Relaxed surfaces of PdRuO4 (Cmmm)

Miller indices refer to the conventional cell with roughly a = 6.4 Å, b = 6.3 Å, c = 3.1 Å. A slab's termination, or an adsorbate's site, needn't be the most stable one. Unless it was free, the lattice is the bulk crystal's, which may come from another functional.

A (100) slab with OH added as an adsorbate (1 H, 25 O, 6 Pd and 6 Ru atoms), relaxed in RPBE with the first 22 atoms held:
38
Lattice="6.3773 0 0 0 6.4719 0 0 0 23.3948" pbc="T T F"
O 0 0 5.945
O 3.189 0 5.945
O 1.594 1.949 6.944
O 4.783 1.949 6.944
O 1.594 4.523 6.944
O 4.783 4.523 6.944
Ru 1.594 0 7.075
Ru 4.783 0 7.075
Pd 0 3.236 7.077
Pd 3.189 3.236 7.077
O 0 0 8.336
O 3.189 0 8.336
O 0 3.236 9.265
O 3.189 3.236 9.265
Pd 0 0 10.447
Pd 3.189 0 10.447
O 1.594 1.324 10.447
O 4.783 1.324 10.447
Ru 1.594 3.236 10.447
Ru 4.783 3.236 10.447
O 1.594 5.148 10.447
O 4.783 5.148 10.447
O 3.189 3.207 11.606
O 0.001 3.229 11.704
O 0.001 0.021 12.526
O 3.19 0.003 12.523
Ru 1.598 0.053 13.774
Ru 4.782 0.054 13.782
O 1.618 1.955 13.831
O 4.764 1.956 13.832
Pd 0.003 3.288 13.807
Pd 3.191 3.268 13.805
O 1.618 4.572 13.785
O 4.765 4.57 13.783
O 0 6.408 14.922
O 3.193 6.452 14.92
O 0.008 3.292 15.777
H 6.365 4.239 16.027

A (100) slab with OH added as an adsorbate (1 H, 25 O, 6 Pd and 6 Ru atoms), relaxed in RPBE with the first 22 atoms held:
38
Lattice="6.3773 0 0 0 6.4719 0 0 0 23.3948" pbc="T T F"
O 0 0 5.945
O 3.189 0 5.945
O 1.594 1.949 6.944
O 4.783 1.949 6.944
O 1.594 4.523 6.944
O 4.783 4.523 6.944
Ru 1.594 0 7.075
Ru 4.783 0 7.075
Pd 0 3.236 7.077
Pd 3.189 3.236 7.077
O 0 0 8.336
O 3.189 0 8.336
O 0 3.236 9.265
O 3.189 3.236 9.265
Pd 0 0 10.447
Pd 3.189 0 10.447
O 1.594 1.324 10.447
O 4.783 1.324 10.447
Ru 1.594 3.236 10.447
Ru 4.783 3.236 10.447
O 1.594 5.148 10.447
O 4.783 5.148 10.447
O 0 3.214 11.635
O 3.189 3.229 11.64
O 3.187 0.031 12.559
O 6.376 0.008 12.576
Ru 1.641 0.05 13.781
Ru 4.734 0.05 13.782
Pd 3.186 3.276 13.843
Pd 6.374 3.281 13.821
O 1.58 1.96 13.978
O 4.793 1.96 13.982
O 1.58 4.578 13.983
O 4.793 4.578 13.987
O 3.186 6.454 14.946
O 6.376 6.411 15.144
O 6.375 0.838 16.293
H 0.008 0.174 17.01

A (100) slab (24 O, 6 Pd and 6 Ru atoms), relaxed in RPBE with the first 22 atoms held:
36
Lattice="6.3773 0 0 0 6.4719 0 0 0 23.3948" pbc="T T F"
O 0 0 5.945
O 3.189 0 5.945
O 1.594 1.949 6.944
O 4.783 1.949 6.944
O 1.594 4.523 6.944
O 4.783 4.523 6.944
Ru 1.594 0 7.075
Ru 4.783 0 7.075
Pd 0 3.236 7.077
Pd 3.189 3.236 7.077
O 0 0 8.336
O 3.189 0 8.336
O 0 3.236 9.265
O 3.189 3.236 9.265
Pd 0 0 10.447
Pd 3.189 0 10.447
O 1.594 1.324 10.447
O 4.783 1.324 10.447
Ru 1.594 3.236 10.447
Ru 4.783 3.236 10.447
O 1.594 5.148 10.447
O 4.783 5.148 10.447
O 0 3.218 11.629
O 3.188 3.218 11.63
O 0.002 0 12.566
O 3.187 6.47 12.566
Ru 1.594 0.044 13.829
Ru 4.782 0.044 13.829
Pd 0.001 3.274 13.828
Pd 3.189 3.274 13.828
O 1.595 1.976 13.943
O 4.783 1.976 13.933
O 1.595 4.552 13.973
O 4.783 4.552 13.961
O 3.192 0.001 14.96
O 6.374 0.001 14.958
